Relaxed surfaces of Ag2MnSiSe4 (Pmn21)

Miller indices refer to the conventional cell with roughly a = 8.1 Å, b = 7.3 Å, c = 6.9 Å. A slab's termination, or an adsorbate's site, needn't be the most stable one. Unless it was free, the lattice is the bulk crystal's, which may come from another functional.

A (010) slab (16 Ag, 8 Mn, 32 Se and 8 Si atoms), relaxed in r2SCAN+rVV10:
64
Lattice="10.4112 0 0 1.5231 10.2992 0 0 0 26.526" pbc="T T F"
Se 1.125 1.902 7.049
Se 3.92 4.314 7.048
Se 7.092 7.051 7.049
Se 9.887 9.464 7.048
Ag 7.043 1.11 7.977
Ag 9.805 3.496 7.973
Ag 2.599 6.259 7.977
Ag 5.361 8.645 7.973
Si 2.898 2.674 8.278
Si 8.865 7.823 8.278
Se 4.401 0.932 8.358
Se 10.368 6.082 8.358
Mn 10.145 0.306 8.484
Mn 5.701 5.456 8.484
Se 7.399 3.49 8.909
Se 2.955 8.64 8.909
Se 2.273 3.4 10.362
Se 8.24 8.549 10.362
Mn 5.051 0.178 10.662
Mn 11.018 5.328 10.662
Se 9.544 1.006 10.831
Se 5.1 6.155 10.831
Si 8.053 2.733 10.958
Si 3.609 7.882 10.958
Ag 1.564 1.381 11.881
Ag 4.374 3.805 11.88
Ag 7.531 6.53 11.881
Ag 10.341 8.955 11.88
Se 6.213 1.977 12.097
Se 9.07 4.442 12.098
Se 1.769 7.126 12.097
Se 4.625 9.592 12.098
Se 1.007 1.977 14.429
Se 3.864 4.442 14.428
Se 6.975 7.126 14.429
Se 9.831 9.592 14.428
Ag 6.77 1.381 14.645
Ag 9.58 3.805 14.646
Ag 2.325 6.53 14.645
Ag 5.136 8.955 14.646
Si 2.848 2.733 15.568
Si 8.815 7.882 15.568
Se 4.339 1.006 15.695
Se 10.306 6.155 15.695
Mn 10.257 0.178 15.864
Mn 5.813 5.328 15.864
Se 7.478 3.4 16.164
Se 3.034 8.549 16.164
Se 2.193 3.49 17.617
Se 8.16 8.64 17.617
Mn 4.939 0.306 18.042
Mn 10.907 5.456 18.042
Se 9.607 0.932 18.168
Si 8.104 2.674 18.248
Se 5.163 6.082 18.168
Si 3.66 7.823 18.248
Ag 1.837 1.11 18.549
Ag 7.804 6.259 18.549
Ag 4.599 3.496 18.553
Ag 10.566 8.645 18.553
Se 6.331 1.902 19.477
Se 9.126 4.314 19.478
Se 1.887 7.051 19.477
Se 4.682 9.464 19.478

A (120) slab (32 Ag, 16 Mn, 64 Se and 16 Si atoms), relaxed in r2SCAN+rVV10 with the first 56 atoms held:
128
Lattice="13.6041 0 0 0 17.3537 0 0 0 28.6214" pbc="T T F"
Ag 6.765 14.906 11.485
Ag 13.568 14.906 11.485
Se 4.184 15.162 11.534
Se 10.986 15.162 11.534
Se 0.783 2.386 12.054
Se 7.585 2.386 12.054
Ag 3.364 2.257 12.281
Ag 10.166 2.257 12.281
Si 0.127 4.566 12.332
Si 6.929 4.566 12.332
Se 4.651 4.589 12.383
Se 11.453 4.589 12.383
Se 1.25 9.185 12.942
Se 8.052 9.185 12.942
Si 3.528 9.208 12.993
Si 10.33 9.208 12.993
Ag 6.765 11.517 13.045
Ag 13.568 11.517 13.045
Se 4.184 11.388 13.271
Se 10.986 11.388 13.271
Se 0.783 15.966 13.791
Se 7.585 15.966 13.791
Ag 3.364 16.221 13.841
Ag 10.166 16.221 13.841
Mn 0.198 1.076 14.177
Mn 7 1.076 14.177
Se 1.063 5.431 14.212
Se 7.866 5.431 14.212
Se 4.464 1.183 14.409
Se 11.267 1.183 14.409
Mn 3.599 5.538 14.444
Mn 10.401 5.538 14.444
Ag 6.765 7.746 14.78
Ag 13.568 7.746 14.78
Se 4.184 8.002 14.83
Se 10.986 8.002 14.83
Se 0.783 12.58 15.35
Se 7.585 12.58 15.35
Ag 3.364 12.451 15.576
Ag 10.166 12.451 15.576
Si 0.127 14.76 15.628
Si 6.929 14.76 15.628
Se 4.651 14.783 15.679
Se 11.453 14.783 15.679
Se 1.25 2.025 16.238
Se 8.052 2.025 16.238
Si 3.528 2.048 16.289
Si 10.33 2.048 16.289
Ag 6.765 4.357 16.341
Ag 13.568 4.357 16.341
Se 4.184 4.228 16.567
Se 10.986 4.228 16.567
Se 0.783 8.806 17.087
Se 7.585 8.806 17.087
Ag 3.364 9.062 17.137
Ag 10.166 9.062 17.137
Se 0.722 12.661 7.142
Se 7.524 12.661 7.142
Ag 2.93 13.695 7.753
Ag 9.732 13.695 7.753
Se 4.477 15.704 7.78
Se 11.279 15.704 7.78
Mn 6.525 14.481 8.606
Mn 13.327 14.481 8.606
Se 0.703 9.311 8.73
Se 7.505 9.311 8.73
Si 0.152 11.484 9.007
Si 6.954 11.484 9.007
Se 4.675 11.875 9.027
Se 11.477 11.875 9.027
Se 1.205 16.352 9.443
Se 8.007 16.352 9.443
Ag 3.067 9.876 9.505
Ag 9.869 9.876 9.505
Si 3.511 16.461 9.711
Si 10.313 16.461 9.711
Se 3.995 1.27 9.917
Se 10.797 1.27 9.917
Ag 6.426 0.767 10.385
Ag 13.228 0.767 10.385
Se 0.696 5.641 10.396
Se 7.498 5.641 10.396
Mn 0.27 8.078 10.918
Mn 7.072 8.078 10.918
Se 1.037 12.551 10.861
Se 7.839 12.551 10.861
Ag 3.042 6.239 11.105
Ag 9.844 6.239 11.105
Se 4.493 8.378 11.108
Se 11.295 8.378 11.108
Mn 3.597 12.702 11.154
Mn 10.399 12.702 11.154
Ag 6.44 0.375 17.515
Ag 13.242 0.375 17.515
Mn 0.185 11.266 17.469
Mn 6.987 11.266 17.469
Se 1.096 15.595 17.508
Se 7.898 15.595 17.508
Mn 3.675 15.892 17.705
Mn 10.477 15.892 17.705
Se 4.428 11.418 17.772
Se 11.23 11.418 17.772
Se 4.096 0.976 18.228
Se 10.898 0.976 18.228
Ag 3.026 5.837 18.242
Ag 9.828 5.837 18.242
Se 0.595 5.345 18.708
Se 7.397 5.345 18.708
Si 0.115 7.51 18.912
Si 6.917 7.51 18.912
Ag 6.455 14.141 19.131
Ag 13.257 14.141 19.131
Se 4.611 7.607 19.174
Se 11.413 7.607 19.174
Se 1.249 12.129 19.594
Se 8.051 12.129 19.594
Si 3.531 12.488 19.622
Si 10.333 12.488 19.622
Se 4.084 14.662 19.899
Se 10.887 14.662 19.899
Mn 3.147 9.477 20.009
Mn 9.949 9.477 20.009
Se 1.076 8.285 20.836
Se 7.878 8.285 20.836
Ag 6.329 10.297 20.856
Ag 13.131 10.297 20.856
Se 4.108 11.308 21.482
Se 10.91 11.308 21.482

A (110) slab (16 Ag, 8 Mn, 32 Se and 8 Si atoms), relaxed in r2SCAN+rVV10 with the first 28 atoms held:
64
Lattice="12.6904 0 0 5.3986 11.4848 0 0 0 23.9587" pbc="T T F"
Se 11.265 4.604 9.751
Se 7.619 10.347 9.751
Se 2.503 2.517 10.116
Se 11.547 8.26 10.116
Ag 13.855 4.724 10.371
Ag 10.209 10.467 10.371
Se 8.138 2.066 11.029
Se 4.492 7.809 11.029
Ag 6.973 4.384 11.061
Ag 16.018 10.126 11.061
Se 12.037 0.845 11.232
Se 8.391 6.587 11.232
Mn 10.532 2.892 11.42
Mn 6.886 8.635 11.42
Mn 3.318 2.341 12.538
Mn 12.362 8.083 12.538
Se 4.53 0.107 12.727
Se 13.575 5.85 12.727
Ag 7.128 0.453 12.898
Se 5.083 4.155 12.93
Ag 3.482 6.196 12.898
Se 14.128 9.898 12.93
Ag 0.246 0.113 13.588
Ag 9.291 5.855 13.588
Se 10.719 3.705 13.843
Se 7.073 9.447 13.843
Se 1.456 2.405 14.208
Se 10.501 8.148 14.208
Se 8.532 2.566 7.26
Se 4.886 8.309 7.26
Se 12.984 1.045 7.579
Se 9.338 6.787 7.579
Ag 10.979 2.556 8.05
Ag 7.333 8.299 8.05
Se 5.864 0.369 8.405
Mn 8.06 4.764 8.35
Se 14.909 6.111 8.405
Mn 17.104 10.507 8.35
Se 5.607 4.98 8.705
Se 14.651 10.722 8.705
Si 7.909 1.112 8.901
Si 4.263 6.854 8.901
Ag 4.835 2.577 8.995
Ag 13.879 8.319 8.995
Si 1.061 0.832 9.698
Si 10.106 6.575 9.698
Si 12.856 4.292 14.262
Si 9.211 10.035 14.262
Ag 9.673 1.622 14.966
Ag 6.027 7.364 14.966
Si 6.042 3.958 15.059
Si 15.087 9.7 15.059
Se 7.169 1.946 15.255
Se 16.214 7.688 15.255
Mn 2.671 5.378 15.594
Se 7.585 5.491 15.553
Mn 11.715 11.12 15.594
Se 16.63 11.233 15.553
Ag 3.432 1.791 15.91
Ag 12.477 7.534 15.91
Se 12.991 5.076 16.38
Se 9.345 10.819 16.38
Se 4.456 4.015 16.694
Se 13.501 9.757 16.694

A (101) slab (8 Ag, 4 Mn, 16 Se and 4 Si atoms), relaxed in r2SCAN+rVV10 with the first 14 atoms held:
32
Lattice="7.2563 0 0 0 10.4112 0 0 0 24.6992" pbc="T T F"
Se 6.063 4.743 10.549
Se 1.193 9.949 10.549
Ag 5.911 0.072 11.171
Ag 1.345 5.277 11.171
Se 2.413 2.866 11.553
Se 4.843 8.071 11.553
Mn 4.682 3.553 12.35
Mn 2.574 8.759 12.35
Se 6.063 1.598 13.263
Se 1.193 6.804 13.263
Ag 1.345 2.135 13.883
Ag 5.911 7.341 13.883
Se 2.83 0.004 14.269
Se 4.427 5.21 14.269
Se 6.083 7.531 8.006
Se 1.476 2.385 8.067
Se 4.497 0.854 9.025
Se 2.952 5.995 8.966
Ag 6.39 2.587 9.133
Mn 3.59 3.608 9.252
Ag 1.011 7.64 9.296
Si 5.012 6.695 9.699
Si 2.394 1.273 9.77
Si 2.25 5.623 15.04
Si 4.939 0.793 15.126
Mn 3.735 8.164 15.192
Se 1.354 3.762 15.849
Ag 6.089 3.894 15.809
Ag 1.12 9.026 15.751
Se 5.872 9.213 15.864
Se 4.599 2.047 16.851
Se 2.38 6.998 16.857

A (010) slab (24 Ag, 12 Mn, 48 Se and 12 Si atoms), relaxed in r2SCAN+rVV10 with the first 32 atoms held:
96
Lattice="10.4112 0 0 1.5231 10.2992 0 0 0 33.7823" pbc="T T F"
Se 1.061 1.95 14.456
Se 3.883 4.385 14.456
Se 7.028 7.1 14.456
Se 9.85 9.535 14.456
Ag 6.801 1.328 14.608
Ag 9.626 3.766 14.608
Ag 2.356 6.478 14.608
Ag 5.181 8.916 14.608
Si 2.901 2.671 15.62
Si 8.868 7.82 15.62
Se 4.389 0.946 15.676
Se 10.356 6.096 15.676
Mn 10.282 0.15 15.837
Mn 5.838 5.299 15.837
Se 7.494 3.38 16.093
Se 3.05 8.529 16.093
Se 2.289 3.38 17.69
Se 8.256 8.529 17.69
Mn 5.076 0.15 17.945
Mn 11.043 5.299 17.945
Se 9.594 0.946 18.106
Se 5.15 6.096 18.106
Si 8.106 2.671 18.162
Si 3.662 7.82 18.162
Ag 1.595 1.328 19.174
Ag 4.42 3.766 19.174
Ag 7.562 6.478 19.174
Ag 10.387 8.916 19.174
Se 6.266 1.95 19.326
Se 9.088 4.385 19.326
Se 1.822 7.1 19.326
Se 4.644 9.535 19.326
Se 1.157 1.863 7.049
Se 3.953 4.277 7.048
Se 7.124 7.013 7.049
Se 9.92 9.426 7.048
Ag 7.082 1.073 7.98
Ag 9.835 3.452 7.976
Ag 2.638 6.223 7.98
Ag 5.391 8.601 7.976
Se 4.435 0.893 8.346
Si 2.932 2.635 8.277
Se 10.402 6.043 8.346
Si 8.899 7.784 8.277
Mn 10.172 0.276 8.49
Mn 5.728 5.425 8.49
Se 7.428 3.457 8.903
Se 2.984 8.607 8.903
Se 2.306 3.361 10.363
Se 8.273 8.511 10.363
Mn 5.084 0.14 10.65
Mn 11.051 5.289 10.65
Se 9.575 0.97 10.84
Se 5.131 6.12 10.84
Si 8.083 2.699 10.952
Si 3.639 7.848 10.952
Ag 1.588 1.36 11.904
Ag 4.391 3.779 11.903
Ag 7.555 6.51 11.904
Ag 10.358 8.928 11.903
Se 6.236 1.947 12.082
Se 9.095 4.415 12.082
Se 1.792 7.097 12.082
Se 4.651 9.565 12.082
Se 1.031 1.947 21.701
Se 3.89 4.415 21.7
Se 6.998 7.097 21.701
Se 9.857 9.565 21.7
Ag 6.793 1.36 21.878
Ag 9.597 3.779 21.879
Ag 2.349 6.51 21.878
Ag 5.153 8.928 21.879
Si 2.877 2.699 22.83
Si 8.844 7.848 22.83
Se 4.369 0.97 22.942
Se 10.336 6.12 22.942
Mn 10.29 0.14 23.132
Mn 5.846 5.289 23.132
Se 7.512 3.361 23.42
Se 3.068 8.511 23.42
Se 2.222 3.457 24.879
Se 8.189 8.607 24.879
Mn 4.966 0.276 25.293
Mn 10.933 5.425 25.293
Se 9.64 0.893 25.436
Se 5.196 6.043 25.436
Si 8.137 2.635 25.505
Si 3.693 7.784 25.505
Ag 1.876 1.073 25.803
Ag 4.63 3.452 25.806
Ag 7.843 6.223 25.803
Ag 10.597 8.601 25.806
Se 6.363 1.863 26.733
Se 9.159 4.277 26.734
Se 1.919 7.013 26.733
Se 4.715 9.426 26.734
